Relaxed point defects in MgHf3N (Cmcm)

Each is one defect in a periodic cell, named by the atoms that it adds and removes. Nearby atoms may have rearranged, and its site needn't be the most stable one. Unless it was free, the lattice is the bulk crystal's, which may come from another functional.

One interstitial Be atom (BeHf42Mg14N14), relaxed in r2SCAN with the lattice free:
71
Lattice="0 0 9.1958 11.4207 5.9738 0 22.8414 23.8951 0" pbc="T T T"
N 8.203 5.962 0.007
N 13.07 11.919 0.005
N 16.373 11.966 0.017
N 17.937 17.94 0.017
N 21.24 17.893 0.005
N 22.865 23.826 0.007
N 26.107 23.884 0.007
Hf 1.617 1.441 0.143
Hf 9.852 7.415 0.143
Hf 18.004 13.414 0.23
Hf 27.727 25.361 0.23
Hf 14.716 13.417 0.263
Hf 22.865 19.329 0.264
Hf 19.594 19.39 0.263
Mg 3.218 2.964 2.303
Hf 8.207 5.689 2.303
Mg 11.445 8.96 2.303
Hf 13.099 11.64 2.303
Hf 16.343 11.668 2.303
Mg 19.672 14.911 2.303
Mg 16.384 14.969 2.303
Hf 17.967 17.641 2.303
Hf 21.211 17.614 2.303
Mg 21.243 20.92 2.303
Mg 24.487 20.92 2.303
Hf 22.865 23.607 2.303
Hf 26.103 23.61 2.303
Mg 29.347 26.917 2.303
Hf 14.716 13.417 4.343
Hf 22.865 19.329 4.342
Hf 19.594 19.39 4.343
Hf 18.004 13.414 4.375
Hf 27.727 25.361 4.375
Hf 1.617 1.441 4.463
Hf 9.852 7.415 4.463
N 8.203 5.962 4.599
N 13.07 11.919 4.6
N 16.373 11.966 4.589
N 17.937 17.94 4.589
N 21.24 17.893 4.6
N 22.865 23.826 4.599
N 26.107 23.884 4.599
Hf 6.564 4.508 4.824
Hf 14.748 10.518 4.767
Hf 16.326 16.456 4.824
Hf 19.561 16.492 4.767
Hf 24.506 22.373 4.829
Hf 32.645 28.347 4.829
Hf 11.445 10.43 4.952
Mg 5.082 2.954 6.901
Hf 11.445 6.011 6.901
Hf 8.162 6.146 6.901
Be 11.445 8.476 6.901
Mg 9.203 8.972 6.901
Mg 13.686 8.972 6.901
Hf 13.109 12.229 6.901
Hf 16.335 12.191 6.901
Mg 14.7 14.88 6.901
Mg 17.808 14.901 6.901
Hf 17.975 18.164 6.901
Hf 21.201 18.203 6.901
Mg 22.865 20.811 6.901
Hf 26.148 24.067 6.901
Mg 31.03 26.827 6.901
Hf 11.445 10.43 8.849
Hf 6.564 4.508 8.978
Hf 14.748 10.518 9.034
Hf 16.326 16.456 8.978
Hf 19.561 16.492 9.034
Hf 24.506 22.373 8.973
Hf 32.645 28.347 8.973
